Relaxed structures: RbNaMgO2

Films of RbNaMgO2 with (001) faces were cut to different thicknesses. Each has the bulk's composition, and bare surfaces. Indices refer to the conventional cell of the ordered crystal (C2/c). The in-plane lattice was held at the bulk's, and all atoms relaxed.

RbNaMgO2 (C2/c), relaxed in PBEsol:
{"group": "C2/c", "cell": {"a": 6.811, "b": 10.05, "c": 5.525, "beta": 123.11}, "sites": [["Mg", "4e", 0, 0.4933, 0.75], ["Na", "4e", 0, 0.23, 0.25], ["O", "8f", 0.1733, 0.3948, 0.6116], ["Rb", "4e", 0, 0.1248, 0.75]]}

RbNaMgO2 (C2/c), relaxed in r2SCAN+D3(BJ):
{"group": "C2/c", "cell": {"a": 6.697, "b": 10.018, "c": 5.47, "beta": 122.32}, "sites": [["Mg", "4e", 0, 0.4938, 0.75], ["Na", "4e", 0, 0.2299, 0.25], ["O", "8f", 0.1719, 0.394, 0.6077], ["Rb", "4e", 0, 0.1272, 0.75]]}

The (001) surface of RbNaMgO2 (C2/c), 4.6 Å film, relaxed in HSE06:
10
Lattice="6.0846 -0.0294 0 -2.2794 5.6415 0 0 0 16.5931" pbc="T T F"
Rb 3.915 2.671 6.102
O 1.298 2.704 6.565
Na 1.046 4.71 7.404
Mg 0.641 1.258 7.494
O 4.942 0.643 7.969
O -0.706 5.605 8.624
Mg 3.595 4.99 9.099
Na 3.19 1.538 9.189
O 2.938 3.544 10.028
Rb 0.321 3.576 10.491

The (001) surface of RbNaMgO2 (C2/c), 4.6 Å film, relaxed in PBEsol:
10
Lattice="6.0704 -0.0013 0 -2.2482 5.6388 0 0 0 16.5931" pbc="T T F"
Rb 3.936 2.697 6.143
O 1.343 2.714 6.576
Na 1.071 4.724 7.396
Mg 0.658 1.263 7.496
O 4.926 0.68 7.95
O -0.671 5.596 8.643
Mg 3.597 5.013 9.097
Na 3.184 1.552 9.197
O 2.912 3.562 10.017
Rb 0.319 3.579 10.45

The (001) surface of RbNaMgO2 (C2/c), 4.6 Å film, relaxed in r2SCAN:
10
Lattice="6.0667 -0.042 0 -2.2845 5.6202 0 0 0 16.5931" pbc="T T F"
Rb 3.948 2.742 6.174
O 1.287 2.711 6.565
Na 1.036 4.718 7.381
Mg 0.646 1.249 7.482
O 4.925 0.649 7.988
O -0.715 5.561 8.605
Mg 3.564 4.961 9.111
Na 3.175 1.492 9.212
O 2.924 3.499 10.028
Rb 0.263 3.468 10.42

The (001) surface of RbNaMgO2 (C2/c), 4.6 Å film, relaxed in r2SCAN+D3(BJ):
10
Lattice="6.0251 -0.0393 0 -2.2667 5.5827 0 0 0 16.5931" pbc="T T F"
Rb 3.947 2.734 6.153
O 1.29 2.691 6.544
Na 1.032 4.686 7.377
Mg 0.651 1.24 7.48
O 4.888 0.656 7.984
O -0.704 5.515 8.609
Mg 3.533 4.931 9.114
Na 3.152 1.485 9.216
O 2.894 3.48 10.049
Rb 0.237 3.437 10.44

The (001) surface of RbNaMgO2 (C2/c), 6.9 Å film, relaxed in HSE06:
15
Lattice="6.0846 -0.0294 0 -2.2794 5.6415 0 0 0 18.9064" pbc="T T F"
O 0.747 2.842 6.645
Rb 3.542 3.091 6.61
Na 0.815 4.996 7.03
Mg 0.452 1.15 7.335
O 4.956 0.183 7.843
O 1.606 0.273 8.633
Na 3.553 1.243 9.453
Rb 0.427 3.362 9.453
Mg 3.723 5.224 9.453
O 3.733 3.41 10.274
O 5.057 0.331 11.063
Mg 2.491 4.158 11.572
Na -0.947 2.398 11.877
Rb 1.832 0.569 12.296
O 1.029 3.258 12.262

The (001) surface of RbNaMgO2 (C2/c), 6.9 Å film, relaxed in PBEsol:
15
Lattice="6.0704 -0.0013 0 -2.2482 5.6388 0 0 0 18.9064" pbc="T T F"
O 0.958 2.899 6.698
Rb 3.672 3.119 6.686
Na 0.9 5.058 7.032
Mg 0.524 1.214 7.354
O 4.923 0.417 7.847
O 1.583 0.24 8.664
Na 3.463 1.321 9.453
Rb 0.366 3.42 9.453
Mg 3.655 5.305 9.453
O 3.771 3.467 10.242
O 4.842 0.299 11.06
Mg 2.474 4.09 11.553
Na 5.112 2.316 11.875
Rb 1.869 0.461 12.22
O 1.069 3.063 12.208

The (001) surface of RbNaMgO2 (C2/c), 6.9 Å film, relaxed in r2SCAN:
15
Lattice="6.0667 -0.042 0 -2.2845 5.6202 0 0 0 18.9064" pbc="T T F"
O 0.681 2.825 6.633
Rb 3.526 3.045 6.641
Na 0.78 4.969 7.016
Mg 0.429 1.124 7.316
O 4.931 0.133 7.853
O 1.608 0.28 8.622
Na 3.557 1.218 9.453
Rb 0.454 3.322 9.453
Mg 3.715 5.182 9.453
O 3.707 3.375 10.285
O 5.074 0.343 11.053
Mg 2.487 4.159 11.59
Na -0.955 2.41 11.891
Rb 1.848 0.571 12.265
O 1 3.295 12.273

The (001) surface of RbNaMgO2 (C2/c), 6.9 Å film, relaxed in r2SCAN+D3(BJ):
15
Lattice="6.0251 -0.0393 0 -2.2667 5.5827 0 0 0 18.9064" pbc="T T F"
O 0.311 2.759 6.621
Rb 3.429 2.937 6.61
Na 0.694 4.862 7.031
Mg 0.312 1.035 7.287
O 2.637 5.462 7.872
O 1.622 0.355 8.568
Na 3.622 1.151 9.453
Rb 0.644 3.171 9.453
Mg 3.804 5.073 9.453
O 3.622 3.304 10.338
O 5.278 0.431 11.034
Mg 2.505 4.27 11.62
Na -0.909 2.497 11.876
Rb 1.891 0.67 12.296
O 0.903 3.632 12.286

The (001) surface of RbNaMgO2 (C2/c), 9.3 Å film, relaxed in HSE06:
20
Lattice="6.0846 -0.0294 0 -2.2794 5.6415 0 0 0 21.2197" pbc="T T F"
Rb 3.33 3.222 6.501
O 0.116 2.981 6.689
Na 0.478 5.09 7.08
Mg 0.115 1.256 7.352
O 4.781 0.019 7.781
O 1.394 0.564 8.656
Na 3.557 1.346 9.352
Mg 3.584 5.21 9.408
Rb 0.664 3.42 9.514
O 3.74 3.438 10.207
O 4.893 0.292 11.012
Rb 1.885 0.34 11.705
Mg 2.77 4.161 11.811
Na 5.077 2.384 11.868
O 1.155 3.195 12.564
O 3.852 3.711 13.439
Mg 2.434 2.503 13.867
Na -0.208 4.311 14.139
O 2.432 0.778 14.531
Rb 5.303 0.508 14.719

The (001) surface of RbNaMgO2 (C2/c), 9.3 Å film, relaxed in PBEsol:
20
Lattice="6.0704 -0.0013 0 -2.2482 5.6388 0 0 0 21.2197" pbc="T T F"
Rb 3.333 3.301 6.56
O 0.066 3.059 6.732
Na 0.471 5.17 7.074
Mg 0.088 1.314 7.368
O 4.754 0.067 7.785
O 1.378 0.638 8.684
Na 3.529 1.395 9.369
Mg 3.597 5.266 9.419
Rb 0.67 3.484 9.502
O 3.811 3.483 10.198
O 4.819 0.291 11.022
Rb 1.891 0.292 11.718
Mg 2.786 4.148 11.801
Na 5.102 2.379 11.85
O 1.182 3.139 12.535
O 3.877 3.708 13.434
Mg 2.473 2.462 13.852
Na -0.159 4.245 14.146
O 2.494 0.717 14.487
Rb 5.298 0.474 14.66

The (001) surface of RbNaMgO2 (C2/c), 9.3 Å film, relaxed in r2SCAN:
20
Lattice="6.0667 -0.042 0 -2.2845 5.6202 0 0 0 21.2197" pbc="T T F"
Rb 3.266 3.167 6.55
O 0.106 2.974 6.686
Na 0.443 5.085 7.057
Mg 0.095 1.246 7.342
O 4.741 0.008 7.8
O 1.387 0.568 8.648
Na 3.528 1.328 9.363
Mg 3.56 5.188 9.413
Rb 0.641 3.429 9.498
O 3.734 3.415 10.205
O 4.866 0.28 11.015
Rb 1.892 0.308 11.722
Mg 2.755 4.127 11.807
Na 5.072 2.366 11.857
O 1.147 3.168 12.572
O 3.859 3.687 13.42
Mg 2.438 2.491 13.878
Na -0.194 4.272 14.162
O 2.428 0.762 14.533
Rb 5.334 0.527 14.67

The (001) surface of RbNaMgO2 (C2/c), 9.3 Å film, relaxed in r2SCAN+D3(BJ):
20
Lattice="6.0251 -0.0393 0 -2.2667 5.5827 0 0 0 21.2197" pbc="T T F"
Rb 3.212 3.145 6.55
O 0.093 2.968 6.672
Na 0.419 5.07 7.06
Mg 0.077 1.251 7.346
O 4.693 0.01 7.808
O 1.37 0.593 8.656
Na 3.492 1.329 9.37
Mg 3.534 5.165 9.416
Rb 0.64 3.421 9.496
O 3.734 3.399 10.206
O 4.809 0.274 11.014
Rb 1.878 0.292 11.724
Na 5.051 2.345 11.85
Mg 2.742 4.092 11.803
O 1.148 3.12 12.564
O 3.85 3.664 13.411
Mg 2.441 2.463 13.874
Na -0.168 4.226 14.16
O 2.425 0.745 14.548
Rb 5.331 0.529 14.67
